Relaxed structures: I-42d CuGaSe2(110) on F-43m AlAs(110)

1 cell of CuGaSe2(110) on 2 of AlAs(110), with [1-11] along [1-1-2]; the film is strained by +2.7% and +1.3% in the plane and −1.5% along its normal. The learned potential PET-MAD placed the film on the substrate, for up to three pairs of terminations. DFT then relaxed up to 6 Å on each side of the interface, with the rest of the substrate held and the rest of the film rigid, and the same atoms of each slab alone.

The interface (18 Al, 18 As, 12 Cu, 12 Ga and 24 Se atoms), relaxed in r2SCAN+rVV10:
84
Lattice="4.0073 5.6672 0 -4.0073 5.6672 0 0 0 53.76" pbc="T T F"
As -2.008 4.08 6.932
As 2 4.08 6.932
Al -0.003 5.238 7.611
Al -0.003 10.905 7.611
Al -2.003 2.849 9.054
Al 2.004 2.849 9.054
As -0.001 1.425 9.167
As -0.001 7.093 9.167
As -2.003 4.222 11.13
As 2.005 4.222 11.13
Al 0.001 5.652 11.17
Al 0.001 11.32 11.17
As 0 1.417 13.153
Al -2.004 2.834 13.153
Al 2.004 2.834 13.153
As 0 7.084 13.153
Al 0 0 15.156
As -2.004 4.25 15.156
As 2.004 4.25 15.156
Al 0 5.667 15.156
As 0 1.417 17.16
Al -2.004 2.834 17.16
Al 2.004 2.834 17.16
As 0 7.084 17.16
As -2.004 4.251 19.152
As 2.002 4.255 19.156
Al -4.004 5.666 19.157
Al -0.003 5.668 19.157
Al -2.001 8.48 21.129
As -0.015 1.424 21.163
Al -2.009 2.87 21.176
As 0.011 7.086 21.158
As 1.99 4.265 23.122
Al -3.938 5.59 23.091
Al -0.083 5.626 23.118
As -2 4.166 23.216
Ga -1.915 8.451 25.034
Se -0.012 1.365 25.127
Se 0 6.965 25.143
Cu 1.942 8.401 25.082
Se -1.98 4.129 27.055
Se 1.992 4.126 27.076
Cu 0.005 5.506 27.064
Ga 0.005 11.167 27.069
Se 0.017 1.3 29.007
Se -0.005 6.967 28.984
Cu -1.996 8.336 29.007
Ga 2.006 8.363 29.011
Se 2.021 4.132 30.921
Ga 0.006 5.533 30.943
Cu 0.004 11.183 30.949
Se -2.009 4.135 30.963
Se -0.005 1.303 32.873
Se 0.017 6.964 32.914
Cu 2.006 8.347 32.889
Ga -1.995 8.367 32.893
Se -1.987 4.132 34.818
Cu 0.004 5.516 34.846
Ga 0.006 11.2 34.84
Se 1.998 4.135 34.86
Se 0.017 1.297 36.811
Se -0.005 6.97 36.769
Cu -2.001 8.347 36.786
Ga 2.012 8.367 36.79
Se 2.021 4.132 38.714
Ga 0.006 5.533 38.736
Cu 0.004 11.183 38.742
Se -2.009 4.135 38.756
Se -0.005 1.303 40.666
Se 0.017 6.964 40.708
Cu 2.006 8.347 40.683
Ga -1.995 8.367 40.686
Se -1.99 4.119 42.602
Ga 0.029 11.216 42.638
Se 2.011 4.157 42.65
Cu -0.007 5.52 42.676
Se 0.044 1.349 44.575
Se -0.084 7.026 44.575
Ga 1.982 8.318 44.57
Cu 1.962 2.935 44.737
Ga 0.128 5.066 45.94
Cu -0.073 10.77 45.945
Se -1.986 4.059 46.517
Se 2.024 4.085 46.828

The strained slab of I-42d CuGaSe2(110) alone (12 Cu, 12 Ga and 24 Se atoms), relaxed in r2SCAN+rVV10:
48
Lattice="4.0073 5.6672 0 -4.0073 5.6672 0 0 0 35.84" pbc="T T F"
Se 0.012 6.917 6.909
Se 0.012 1.231 7.219
Ga -1.881 7.908 7.793
Cu 1.922 7.939 7.788
Cu -0.043 5.775 9.004
Se -1.963 4.185 9.158
Se 1.914 4.195 9.16
Ga -0.028 11.155 9.165
Se 0.01 1.287 11.131
Se 0.003 6.995 11.087
Cu -2.016 8.354 11.06
Ga 2.032 8.384 11.095
Se 2.021 4.132 13.024
Ga 0.006 5.533 13.046
Se -2.009 4.135 13.066
Cu 0.004 11.183 13.052
Se -0.005 1.303 14.976
Se 0.017 6.964 15.017
Cu 2.006 8.347 14.992
Ga -1.995 8.367 14.996
Se -1.987 4.132 16.921
Cu 0.004 5.516 16.948
Ga 0.006 11.2 16.943
Se 1.998 4.135 16.963
Se 0.017 1.297 18.914
Se -0.005 6.97 18.872
Cu -2.001 8.347 18.889
Ga 2.012 8.367 18.892
Se 2.021 4.132 20.817
Ga 0.006 5.533 20.839
Cu 0.004 11.183 20.845
Se -2.009 4.135 20.859
Se -0.005 1.303 22.769
Se 0.017 6.964 22.81
Cu 2.006 8.347 22.785
Ga -1.995 8.367 22.789
Se -1.99 4.119 24.705
Ga 0.029 11.216 24.74
Se 2.011 4.157 24.753
Cu -0.007 5.52 24.779
Se 0.044 1.349 26.677
Se -0.084 7.026 26.678
Ga 1.982 8.318 26.672
Cu 1.962 2.935 26.84
Ga 0.128 5.066 28.043
Cu -0.073 10.77 28.048
Se -1.986 4.059 28.62
Se 2.024 4.085 28.931
